Relaxed structures from a DFT study of a single Mo adatom on fcc Co(100)

They can include metastable forms and reference structures, such as a clean host or a free molecule. Learned potentials proposed many of the starting structures, and made any amorphous part.

A clean slab (Co80, net moment 149.9 μB), relaxed in r2SCAN+rVV10 with the first 32 atoms held:
80
Lattice="9.9088 0 0 0 9.9088 0 0 0 22.5" pbc="T T F"
Co 0 0 2
Co 2.477 0 2
Co 4.954 0 2
Co 7.432 0 2
Co 0 2.477 2
Co 2.477 2.477 2
Co 4.954 2.477 2
Co 7.432 2.477 2
Co 0 4.954 2
Co 2.477 4.954 2
Co 4.954 4.954 2
Co 7.432 4.954 2
Co 0 7.432 2
Co 2.477 7.432 2
Co 4.954 7.432 2
Co 7.432 7.432 2
Co 1.239 1.239 3.752
Co 3.716 1.239 3.752
Co 6.193 1.239 3.752
Co 8.67 1.239 3.752
Co 1.239 3.716 3.752
Co 3.716 3.716 3.752
Co 6.193 3.716 3.752
Co 8.67 3.716 3.752
Co 1.239 6.193 3.752
Co 3.716 6.193 3.752
Co 6.193 6.193 3.752
Co 8.67 6.193 3.752
Co 1.239 8.67 3.752
Co 3.716 8.67 3.752
Co 6.193 8.67 3.752
Co 8.67 8.67 3.752
Co 0 0 5.507
Co 2.477 0 5.507
Co 4.954 0 5.507
Co 7.432 0 5.507
Co 0 2.477 5.507
Co 2.477 2.477 5.507
Co 4.954 2.477 5.507
Co 7.432 2.477 5.507
Co 0 4.954 5.507
Co 2.477 4.954 5.507
Co 4.954 4.954 5.507
Co 7.432 4.954 5.507
Co 0 7.432 5.507
Co 2.477 7.432 5.507
Co 4.954 7.432 5.507
Co 7.432 7.432 5.507
Co 1.239 1.239 7.268
Co 3.716 1.239 7.268
Co 6.193 1.239 7.268
Co 8.67 1.239 7.268
Co 1.239 3.716 7.268
Co 3.716 3.716 7.268
Co 6.193 3.716 7.268
Co 8.67 3.716 7.268
Co 1.239 6.193 7.268
Co 3.716 6.193 7.268
Co 6.193 6.193 7.268
Co 8.67 6.193 7.268
Co 1.239 8.67 7.268
Co 3.716 8.67 7.268
Co 6.193 8.67 7.268
Co 8.67 8.67 7.268
Co 0 0 8.971
Co 2.477 0 8.971
Co 4.954 0 8.971
Co 7.432 0 8.971
Co 0 2.477 8.971
Co 2.477 2.477 8.971
Co 4.954 2.477 8.971
Co 7.432 2.477 8.971
Co 0 4.954 8.971
Co 2.477 4.954 8.971
Co 4.954 4.954 8.971
Co 7.432 4.954 8.971
Co 0 7.432 8.971
Co 2.477 7.432 8.971
Co 4.954 7.432 8.971
Co 7.432 7.432 8.971

A clean slab (Co80, net moment 141.9 μB), relaxed in RPBE with the first 32 atoms held:
80
Lattice="10.0595 0 0 0 10.0595 0 0 0 22.8422" pbc="T T F"
Co 0 0 2.03
Co 2.515 0 2.03
Co 5.03 0 2.03
Co 7.545 0 2.03
Co 0 2.515 2.03
Co 2.515 2.515 2.03
Co 5.03 2.515 2.03
Co 7.545 2.515 2.03
Co 0 5.03 2.03
Co 2.515 5.03 2.03
Co 5.03 5.03 2.03
Co 7.545 5.03 2.03
Co 0 7.545 2.03
Co 2.515 7.545 2.03
Co 5.03 7.545 2.03
Co 7.545 7.545 2.03
Co 1.258 1.258 3.809
Co 3.772 1.258 3.809
Co 6.287 1.258 3.809
Co 8.802 1.258 3.809
Co 1.258 3.772 3.809
Co 3.772 3.772 3.809
Co 6.287 3.772 3.809
Co 8.802 3.772 3.809
Co 1.258 6.287 3.809
Co 3.772 6.287 3.809
Co 6.287 6.287 3.809
Co 8.802 6.287 3.809
Co 1.258 8.802 3.809
Co 3.772 8.802 3.809
Co 6.287 8.802 3.809
Co 8.802 8.802 3.809
Co 0 0 5.591
Co 2.515 0 5.591
Co 5.03 0 5.591
Co 7.545 0 5.591
Co 0 2.515 5.591
Co 2.515 2.515 5.591
Co 5.03 2.515 5.591
Co 7.545 2.515 5.591
Co 0 5.03 5.591
Co 2.515 5.03 5.591
Co 5.03 5.03 5.591
Co 7.545 5.03 5.591
Co 0 7.545 5.591
Co 2.515 7.545 5.591
Co 5.03 7.545 5.591
Co 7.545 7.545 5.591
Co 1.258 1.258 7.392
Co 3.772 1.258 7.392
Co 6.287 1.258 7.392
Co 8.802 1.258 7.392
Co 1.258 3.772 7.392
Co 3.772 3.772 7.392
Co 6.287 3.772 7.392
Co 8.802 3.772 7.392
Co 1.258 6.287 7.392
Co 3.772 6.287 7.392
Co 6.287 6.287 7.392
Co 8.802 6.287 7.392
Co 1.258 8.802 7.392
Co 3.772 8.802 7.392
Co 6.287 8.802 7.392
Co 8.802 8.802 7.392
Co 0 0 9.097
Co 2.515 0 9.097
Co 5.03 0 9.097
Co 7.545 0 9.097
Co 0 2.515 9.097
Co 2.515 2.515 9.097
Co 5.03 2.515 9.097
Co 7.545 2.515 9.097
Co 0 5.03 9.097
Co 2.515 5.03 9.097
Co 5.03 5.03 9.097
Co 7.545 5.03 9.097
Co 0 7.545 9.097
Co 2.515 7.545 9.097
Co 5.03 7.545 9.097
Co 7.545 7.545 9.097
